Relaxed surfaces of Cs2NaEuF6 (Fm-3m)

Miller indices refer to the conventional cell with roughly a = 9.2 Å. A slab's termination, or an adsorbate's site, needn't be the most stable one. Unless it was free, the lattice is the bulk crystal's, which may come from another functional.

A (100) slab (6 Cs, 3 Eu, 18 F and 3 Na atoms, net moment 18 μB), relaxed in r2SCAN+rVV10:
30
Lattice="6.3633 0 0 0 6.3978 0 0 0 29.9051" pbc="T T F"
F 0.053 0 8.155
Cs 0.012 3.199 8.311
Eu 0.002 0 10.325
F 1.512 1.667 10.378
F 4.855 1.664 10.402
F 1.512 4.731 10.378
F 4.855 4.734 10.402
Na 3.182 3.199 10.572
Cs 3.175 0 12.635
F 6.332 0 12.574
F 3.185 3.199 12.742
Cs 6.344 3.199 12.692
F 4.699 1.608 14.936
F 4.699 4.79 14.936
Na 6.329 0 14.953
F 1.596 1.608 14.969
Eu 3.147 3.199 14.953
F 1.596 4.79 14.969
F 3.109 3.199 17.164
Cs 6.314 3.199 17.213
Cs 3.119 0 17.27
F 6.326 0 17.331
Na 3.113 3.199 19.333
F 1.439 1.664 19.503
F 4.782 1.667 19.527
F 1.439 4.734 19.503
F 4.782 4.731 19.527
Eu 6.293 0 19.58
Cs 6.282 3.199 21.594
F 6.241 0 21.75

A (100) slab (6 Cs, 3 Eu, 18 F and 3 Na atoms, net moment 18 μB), relaxed in r2SCAN+rVV10 with the first 10 atoms held:
30
Lattice="6.3633 0 0 0 6.3978 0 0 0 27.7062" pbc="T T F"
Na 6.329 0 12.715
F 1.589 1.614 12.729
F 4.705 1.614 12.702
Eu 3.147 3.199 12.715
F 1.589 4.784 12.729
F 4.705 4.784 12.702
F 3.111 3.199 14.937
Cs 3.123 0 14.966
F 6.33 0 15.005
Cs 6.318 3.199 14.976
Eu 6.345 0 8.228
F 1.512 1.569 8.24
F 4.815 1.567 8.23
F 1.512 4.829 8.24
F 4.815 4.831 8.23
Na 3.164 3.199 8.268
Cs 3.161 0 10.44
F 6.343 0 10.392
Cs 6.337 3.199 10.427
F 3.185 3.199 10.496
Eu 6.295 0 17.221
F 1.492 1.577 17.215
F 1.492 4.821 17.215
F 4.744 1.585 17.253
Na 3.114 3.199 17.325
F 4.744 4.813 17.253
Cs 3.111 0 19.432
F 6.262 0 19.447
Cs 6.305 3.199 19.43
F 3.066 3.199 19.568

A (110) slab (8 Cs, 4 Eu, 24 F and 4 Na atoms, net moment 24 μB), relaxed in r2SCAN+rVV10:
40
Lattice="6.3978 0 0 0 9.0235 0 0 0 29.0397" pbc="T T F"
F 1.715 0.036 8.362
F 4.683 0.036 8.362
Eu 0 0.037 9.634
Cs 3.199 2.135 9.735
Cs 3.199 6.962 9.736
F 0 2.323 9.802
F 0 6.774 9.804
Na 0 4.549 9.959
F 1.542 0.038 11.32
F 4.856 0.038 11.32
F 1.708 4.548 11.27
F 4.69 4.548 11.27
Na 3.199 0.037 12.926
Cs 0 2.229 12.917
F 3.199 2.317 12.922
Eu 3.199 4.548 12.913
F 3.199 6.78 12.92
Cs 0 6.868 12.916
F 1.626 4.549 14.469
F 4.772 4.549 14.469
F 1.573 0.036 14.571
F 4.825 0.036 14.571
Eu 0 0.037 16.127
F 0 2.268 16.118
Cs 3.199 2.356 16.123
Na 0 4.548 16.114
Cs 3.199 6.74 16.124
F 0 6.829 16.12
F 1.657 4.547 17.72
F 4.741 4.547 17.72
F 1.491 0.037 17.77
F 4.907 0.037 17.77
Na 3.199 0.036 19.08
F 3.199 2.262 19.237
F 3.199 6.834 19.236
Cs 0 2.45 19.305
Cs 0 6.646 19.303
Eu 3.199 4.548 19.405
F 1.484 4.549 20.678
F 4.914 4.549 20.678

A (210) slab (12 Cs, 6 Eu, 36 F and 6 Na atoms, net moment 36 μB), relaxed in r2SCAN+rVV10:
60
Lattice="9.0235 0 0 4.4874 10.1104 0 0 0 30.4008" pbc="T T F"
F 8.753 1.421 8.282
Cs 6.681 3.043 9.239
F 4.436 8.198 9.345
Eu 9.027 0.154 9.992
F 6.718 0.09 10.153
Na 4.46 0.128 10.332
F 4.622 5.069 10.265
F 6.732 10.102 10.256
Cs 11.429 7.155 11.099
F 8.861 2.05 11.227
Cs 6.523 7.188 11.156
F 4.614 2.044 11.274
F 8.987 8.921 12.045
F 6.698 4.101 12.14
F 4.438 9.243 12.081
Eu 4.43 4.055 12.176
Na 8.986 3.963 12.348
F 2.214 4.134 12.304
F 8.964 6.099 13.026
Cs 2.154 1.026 13.173
Cs 6.785 1.001 13.188
F 4.466 6.074 13.157
F 6.751 8.123 14.117
Eu 8.974 8.053 14.087
F 11.195 8.05 14.137
F 4.452 3.047 14.172
Na 4.459 8.135 14.184
F 8.954 3.04 14.341
F 8.942 10.029 15.112
Cs 2.248 5.047 15.226
Cs 6.678 5.03 15.175
F 9.008 0.048 15.289
F 8.996 7.037 16.059
Na 4.467 1.942 16.217
F 4.474 7.031 16.229
F 2.175 1.955 16.284
F 6.755 2.027 16.264
Eu 8.975 2.024 16.313
F 4.46 4.004 17.244
Cs 6.772 9.052 17.228
Cs 11.165 9.077 17.213
F 8.985 3.978 17.375
F 6.712 5.944 18.097
Na 8.964 6.115 18.052
Eu 4.496 6.023 18.225
F 4.488 0.834 18.32
F 11.252 5.976 18.261
F 8.962 1.157 18.356
F 4.312 8.034 19.127
Cs 2.403 2.889 19.245
F 9.088 8.027 19.174
Cs 6.52 2.923 19.301
F 4.304 5.009 20.136
Na 4.466 9.95 20.069
F 6.681 10.086 20.145
F 11.232 9.987 20.247
Eu 8.923 9.923 20.409
F 4.49 1.879 21.056
Cs 11.269 7.034 21.162
F 9.197 8.657 22.119

A (111) slab (8 Cs, 4 Eu, 24 F and 4 Na atoms, net moment 24 μB), relaxed in r2SCAN+rVV10:
40
Lattice="6.3978 0 0 0 11.0813 0 0 0 26.743" pbc="T T F"
Na 0 3.655 8.47
F 1.636 4.583 9.362
F 4.761 4.583 9.362
F 0 1.833 9.488
Cs 0 7.587 9.535
Cs 3.199 1.652 9.622
F 3.199 7.371 9.565
F 1.588 10.21 9.667
F 4.809 10.21 9.667
Eu 3.199 5.526 10.653
Eu 0 0.023 10.837
F 3.199 3.706 11.959
F 1.589 6.379 11.965
F 4.809 6.379 11.965
Cs 3.199 9.203 12.005
F 1.582 1.008 12.075
F 4.815 1.008 12.075
F 0 9.246 12.085
Cs 0 3.707 12.185
Na 0 7.349 13.332
Na 3.199 1.885 13.411
Cs 3.199 5.527 14.558
Cs 0 0.031 14.738
F 1.616 8.226 14.668
F 4.781 8.226 14.668
F 3.199 11.07 14.658
F 1.61 2.855 14.778
F 4.788 2.855 14.778
F 0 5.528 14.784
Eu 3.199 9.212 15.906
Eu 0 3.708 16.09
Cs 0 7.582 17.121
F 1.61 10.106 17.076
F 4.787 10.106 17.076
Cs 3.199 1.648 17.208
F 0 1.863 17.178
F 3.199 7.402 17.255
F 1.562 4.652 17.381
F 4.835 4.652 17.381
Na 3.199 5.579 18.273
